Relaxed structures from a DFT study of these cases:
- rutile TiO2 with 2 In for Ti and 2 F for O in 8 formula units; lowest arrangement found, stress-free
- anatase TiO2 with 2 In for Ti and 2 F for O in 8 formula units; lowest arrangement found, stress-free
- α-PbO2-type TiO2 with 2 In for Ti and 2 F for O in 8 formula units; lowest arrangement found, stress-free

They can include metastable forms, forms that only their symmetry keeps from distorting, and reference structures, such as a clean host or a free molecule. Many lattices were held, and may come from another functional. Learned potentials proposed many of the starting structures, and made any amorphous part.

A crystal, started in the rutile structure (InTi3O7F), loosely relaxed in PBEsol with the lattice free:
{"group": "Imma", "cell": {"a": 6.444, "b": 12.213, "c": 6.82}, "sites": [["F", "4e", 0, 0.25, 0.6924], ["In", "4a", 0, 0, 0], ["O", "4e", 0, 0.25, 0.3082], ["O", "8h", 0, 0.0009, 0.3201], ["O", "16j", 0.2053, 0.137, 0.9985], ["Ti", "4e", 0, 0.25, 0.0401], ["Ti", "8h", 0, 0.1188, 0.494]]}

A crystal, started in the rutile structure (2 F, 2 In, 14 O and 6 Ti atoms), loosely relaxed in PBEsol with the lattice free:
24
Lattice="4.6274 4.6285 -0.0009 4.7447 -4.7459 -0.0122 -4.6775 0.0514 -6.0925" pbc="T T T"
Ti 0.078 -0.065 -5.969
In 2.358 2.293 -4.654
O 0.878 -0.9 -4.553
O 3.85 0.782 -4.604
O 0.825 3.786 -4.57
In 2.408 -2.415 -4.53
O -0.842 0.82 -4.534
Ti 4.764 -0.136 -3.164
Ti -0.17 -0.095 -2.983
O 1.415 -3.35 -2.896
O 3.336 -1.414 -2.899
F 1.389 1.331 -2.935
O 3.213 3.172 -2.941
O 3.858 -3.87 -1.564
Ti 2.247 -2.236 -1.546
O 5.628 -1 -1.529
O 0.91 -0.929 -1.55
F 3.729 0.893 -1.536
Ti 2.234 2.516 -1.4
O 3.344 -1.407 -0.184
O 6.04 1.288 -0.157
Ti 4.732 -4.636 -0.06
O 1.395 1.356 -0.136
O 3.259 3.256 -0.113

A crystal, started in the rutile structure (InTi3O7F), loosely relaxed in PBEsol with the lattice free:
{"group": "Cm", "cell": {"a": 13.895, "b": 6.508, "c": 6.82, "beta": 119.39}, "sites": [["F", "2a", 0.2537, 0.5, 0.0481], ["F", "2a", 0.4806, 0, 0.1877], ["In", "2a", 0.1204, 0.5, 0.1246], ["In", "2a", 0.4917, 0, 0.5142], ["O", "2a", 0.2412, 0, 0.9393], ["O", "2a", 0.2434, 0, 0.5579], ["O", "2a", 0.2545, 0.5, 0.461], ["O", "2a", 0.4805, 0, 0.8052], ["O", "2a", 0.4952, 0.5, 0.3135], ["O", "2a", 0.4958, 0.5, 0.6862], ["O", "4b", 0.115, 0.184, 0.1232], ["O", "4b", 0.1315, 0.2982, 0.6349], ["O", "4b", 0.3526, 0.2081, 0.3534], ["O", "4b", 0.3714, 0.3061, 0.8825], ["Ti", "2a", 0.1205, 0, 0.6318], ["Ti", "2a", 0.2399, 0, 0.2143], ["Ti", "2a", 0.249, 0.5, 0.7236], ["Ti", "2a", 0.3573, 0, 0.8369], ["Ti", "2a", 0.3796, 0.5, 0.4035], ["Ti", "2a", 0.4921, 0.5, 0.035]]}

A crystal, started in the rutile structure (2 F, 2 In, 14 O and 6 Ti atoms), loosely relaxed in PBEsol with the lattice free:
24
Lattice="4.7363 4.7494 0.0035 4.6282 -4.6412 -0.0082 -4.6792 -0.0617 -6.0973" pbc="T T T"
O 1.374 -3.262 -6.102
O 3.231 -1.41 -6.1
Ti 0.017 -4.502 -5.978
O -0.96 0.942 -4.751
O 0.94 -0.964 -4.72
O 3.733 1.034 -4.702
O 1.001 3.741 -4.713
Ti 2.364 -2.225 -4.619
Ti 2.256 2.346 -4.438
In -0.048 -0.023 -3.12
O 1.473 1.486 -3.056
O 1.463 -3.225 -3.021
O 3.165 -1.487 -3.042
In 4.658 0.022 -3.016
O 3.21 3.215 -3.034
Ti 2.367 -2.518 -1.621
O 3.723 -3.76 -1.422
F 0.973 -0.965 -1.413
O 5.623 -0.906 -1.372
O 3.727 0.998 -1.383
Ti 2.406 2.456 -1.445
F 3.23 -1.397 -0.052
Ti 4.799 0.243 -0.021
O 6.153 1.537 -0.028

A crystal, started in the rutile structure (2 F, 2 In, 14 O and 6 Ti atoms), loosely relaxed in PBEsol with the lattice free:
24
Lattice="4.7028 4.7095 -0.0046 4.6812 -4.6878 0.0041 -4.6917 -0.0052 -6.0867" pbc="T T T"
Ti 0.016 0.048 -6.086
O -1.443 -1.444 -6.038
O 1.437 1.447 -6.038
O 3.795 0.912 -4.708
Ti 2.493 2.218 -4.699
F 0.969 3.756 -4.697
In 2.31 -2.365 -4.541
O 0.861 -0.856 -4.522
O -0.869 0.868 -4.525
Ti -0.098 -0.09 -3.134
O 1.459 1.456 -3.079
O 3.251 3.245 -3.074
In 4.664 0.03 -2.958
O 3.242 -1.433 -2.868
O 1.425 -3.258 -2.829
Ti 2.258 2.3 -1.701
O 3.778 -3.767 -1.558
Ti 2.27 -2.248 -1.528
O 0.883 -0.889 -1.536
O 5.684 -0.962 -1.296
O 3.697 1.019 -1.272
Ti 0.048 0.202 -0.221
O 1.399 1.423 -0.127
F 3.36 3.361 -0.081

A crystal, started in the rutile structure (InTi3O7F), relaxed in PBEsol with the lattice free:
{"group": "Amm2", "cell": {"a": 6.096, "b": 6.442, "c": 6.859}, "sites": [["F", "2b", 0.5, 0, 0.1904], ["In", "2a", 0, 0, 0.4898], ["O", "2a", 0, 0, 0.1752], ["O", "2a", 0, 0, 0.8163], ["O", "2b", 0.5, 0, 0.8103], ["O", "8f", 0.2741, 0.2051, 0.5016], ["Ti", "2b", 0.5, 0, 0.5457], ["Ti", "4c", 0.237, 0, 0.9933]]}

A crystal, started in the rutile structure (InTi3O7F), relaxed in r2SCAN+rVV10 with the lattice free:
{"group": "Amm2", "cell": {"a": 6.122, "b": 6.43, "c": 6.801}, "sites": [["F", "2b", 0.5, 0, 0.195], ["In", "2a", 0, 0, 0.4906], ["O", "2a", 0, 0, 0.176], ["O", "2a", 0, 0, 0.8152], ["O", "2b", 0.5, 0, 0.8095], ["O", "8f", 0.2734, 0.2053, 0.5017], ["Ti", "2b", 0.5, 0, 0.5416], ["Ti", "4c", 0.2373, 0, 0.9928]]}

A crystal, started in the rutile structure (InTi3O7F), relaxed in LDA with the lattice free:
{"group": "Amm2", "cell": {"a": 6.056, "b": 6.398, "c": 6.739}, "sites": [["F", "2b", 0.5, 0, 0.1953], ["In", "2a", 0, 0, 0.4911], ["O", "2a", 0, 0, 0.1766], ["O", "2a", 0, 0, 0.8149], ["O", "2b", 0.5, 0, 0.8106], ["O", "8f", 0.2741, 0.2056, 0.5012], ["Ti", "2b", 0.5, 0, 0.541], ["Ti", "4c", 0.238, 0, 0.993]]}

A crystal, started in the columbite structure (InTi3O7F), loosely relaxed in PBEsol with the lattice free:
{"group": "Cc", "cell": {"a": 9.274, "b": 11.238, "c": 5.038, "beta": 90.4}, "sites": [["F", "4a", 0.3684, 0.3157, 0.5789], ["In", "4a", 0.25, 0.1571, 0.7508], ["O", "4a", 0.1057, 0.0479, 0.957], ["O", "4a", 0.1189, 0.4356, 0.4101], ["O", "4a", 0.131, 0.1933, 0.395], ["O", "4a", 0.1371, 0.3157, 0.9147], ["O", "4a", 0.3713, 0.1951, 0.1041], ["O", "4a", 0.3829, 0.4389, 0.0957], ["O", "4a", 0.397, 0.0492, 0.5506], ["Ti", "4a", 0.0048, 0.075, 0.2935], ["Ti", "4a", 0.236, 0.3366, 0.2249], ["Ti", "4a", 0.4961, 0.0839, 0.2279]]}

A crystal, started in the columbite structure (2 F, 2 In, 14 O and 6 Ti atoms), loosely relaxed in PBEsol with the lattice free:
24
Lattice="0.0454 -0.0038 5.0257 4.6652 5.6832 0.0377 -4.5771 5.6103 -0.0461" pbc="T T T"
O -1.296 7.924 0.229
O -1.058 4.902 0.322
O -1.211 2.086 0.502
O 3.554 5.05 0.563
Ti 2.326 3.836 1.146
Ti -2.173 3.841 1.25
In -0.004 6.602 1.195
Ti -0.002 0.959 1.45
O -3.452 4.979 1.96
O 1.242 2.123 2.092
O 1.099 4.921 2.107
F 1.37 7.907 2.278
O -1.238 8.994 2.721
O -1.202 3.482 2.916
O -1.04 6.27 3.028
O 3.654 6.412 3.001
Ti -2.127 7.616 3.611
Ti 0.061 4.611 3.673
In 0.102 10.21 3.779
Ti 2.46 7.511 4.034
O 1.231 6.282 4.496
O 1.273 3.535 4.576
F -3.455 6.354 4.617
O 1.474 9.002 4.788

A crystal, started in the columbite structure (2 F, 2 In, 14 O and 6 Ti atoms), loosely relaxed in PBEsol with the lattice free:
24
Lattice="-0.0446 -0.0058 5.026 4.6227 5.6353 -0.0477 -4.6268 5.6387 0.0347" pbc="T T T"
O 3.658 5.073 0.222
F -1.219 7.718 0.414
O -1.208 2.186 0.541
O -1.056 4.987 0.468
Ti -0.073 0.921 1.169
Ti -2.398 3.83 1.212
In 2.279 3.893 1.261
Ti -0.052 6.508 1.557
O 1.144 7.824 1.956
O 1.247 2.078 2.082
O -3.538 4.923 2.107
O 0.946 5.133 2.303
O 3.63 6.162 2.73
O -1.248 3.563 2.886
O -1.102 6.348 3.049
O -1.224 9.069 3.042
Ti -2.531 7.527 3.703
In 2.336 7.491 3.691
Ti -0.048 10.296 3.679
Ti -0.17 4.608 3.847
O 1.165 3.46 4.497
O -3.577 6.362 4.611
O 1.22 9.179 4.604
F 0.982 6.199 4.791

A crystal, started in the columbite structure (2 F, 2 In, 14 O and 6 Ti atoms), loosely relaxed in PBEsol with the lattice free:
24
Lattice="0.0435 0.0023 5.0164 4.6113 5.6094 0.0427 -4.6884 5.6732 -0.0376" pbc="T T T"
O -1.394 2.304 0.257
O 3.502 4.84 0.416
F -1.269 7.743 0.467
O -1.2 5.052 0.557
In -0.063 0.98 1.226
Ti -2.399 3.817 1.184
Ti 0.156 6.518 1.213
Ti 2.34 3.845 1.399
O 1.052 5.005 2.044
O -3.637 4.917 2.096
O 1.164 7.719 2.09
O 1.32 2.241 2.222
O -1.393 3.393 2.774
F -1.123 6.392 2.934
O -1.308 9.137 2.929
O 3.464 6.238 3.081
Ti 2.364 7.513 3.722
Ti -2.525 7.62 3.746
Ti 0.001 10.261 3.748
In -0.034 4.541 3.849
O -3.563 6.292 4.427
O 1.02 6.355 4.642
O 1.153 9.157 4.62
O 1.386 3.312 4.801

A crystal, started in the columbite structure (InTi3O7F), loosely relaxed in PBEsol with the lattice free:
{"group": "P-1", "cell": {"a": 5.021, "b": 7.236, "c": 7.357, "alpha": 101.53, "beta": 90.81, "gamma": 91.13}, "sites": [["F", "2i", 0.4527, 0.3105, 0.4113], ["In", "2i", 0.2366, 0.3446, 0.6708], ["O", "2i", 0.0485, 0.6026, 0.692], ["O", "2i", 0.0653, 0.3029, 0.9326], ["O", "2i", 0.0998, 0.0687, 0.1961], ["O", "2i", 0.1074, 0.8184, 0.4288], ["O", "2i", 0.3962, 0.572, 0.1879], ["O", "2i", 0.4141, 0.0726, 0.7023], ["O", "2i", 0.4195, 0.8041, 0.9248], ["Ti", "2i", 0.2061, 0.8478, 0.6692], ["Ti", "2i", 0.248, 0.3307, 0.15], ["Ti", "2i", 0.2749, 0.8332, 0.1566]]}

A crystal, started in the columbite structure (InTi3O7F), relaxed in PBEsol with the lattice free:
{"group": "P-1", "cell": {"a": 5.03, "b": 7.246, "c": 7.339, "alpha": 101.04, "beta": 90.28, "gamma": 90.27}, "sites": [["F", "2i", 0.0748, 0.3018, 0.4323], ["In", "2i", 0.2487, 0.3413, 0.1543], ["O", "2i", 0.05, 0.598, 0.1979], ["O", "2i", 0.094, 0.0684, 0.6948], ["O", "2i", 0.1062, 0.8138, 0.9261], ["O", "2i", 0.3963, 0.5741, 0.6848], ["O", "2i", 0.4121, 0.071, 0.2022], ["O", "2i", 0.4129, 0.8069, 0.4316], ["O", "2i", 0.4541, 0.3086, 0.9023], ["Ti", "2i", 0.2197, 0.8346, 0.1651], ["Ti", "2i", 0.2814, 0.3351, 0.6826], ["Ti", "2i", 0.2815, 0.8459, 0.6693]]}

A crystal, started in the columbite structure (InTi3O7F), loosely relaxed in r2SCAN+rVV10 with the lattice free:
{"group": "P-1", "cell": {"a": 5.033, "b": 7.244, "c": 7.313, "alpha": 100.95, "beta": 90.33, "gamma": 90.33}, "sites": [["F", "2i", 0.0755, 0.3035, 0.4312], ["In", "2i", 0.2478, 0.3427, 0.1532], ["O", "2i", 0.0474, 0.5979, 0.1969], ["O", "2i", 0.0942, 0.0683, 0.6932], ["O", "2i", 0.1054, 0.8142, 0.9261], ["O", "2i", 0.3984, 0.574, 0.6839], ["O", "2i", 0.4113, 0.0722, 0.2012], ["O", "2i", 0.4116, 0.8075, 0.4315], ["O", "2i", 0.4558, 0.3093, 0.9022], ["Ti", "2i", 0.2201, 0.8357, 0.1664], ["Ti", "2i", 0.2812, 0.8458, 0.6706], ["Ti", "2i", 0.2818, 0.3355, 0.6815]]}

A crystal, started in the columbite structure (InTi3O7F), loosely relaxed in LDA with the lattice free:
{"group": "P-1", "cell": {"a": 4.99, "b": 7.18, "c": 7.25, "alpha": 100.92, "beta": 90.38, "gamma": 90.34}, "sites": [["F", "2i", 0.0748, 0.3014, 0.4322], ["In", "2i", 0.2486, 0.3418, 0.1545], ["O", "2i", 0.049, 0.5972, 0.1973], ["O", "2i", 0.0943, 0.0697, 0.6939], ["O", "2i", 0.1066, 0.8141, 0.9245], ["O", "2i", 0.396, 0.5745, 0.683], ["O", "2i", 0.4108, 0.8073, 0.4298], ["O", "2i", 0.4113, 0.0715, 0.202], ["O", "2i", 0.4549, 0.3093, 0.9033], ["Ti", "2i", 0.2205, 0.8345, 0.1665], ["Ti", "2i", 0.2801, 0.8453, 0.6703], ["Ti", "2i", 0.2811, 0.3341, 0.6815]]}
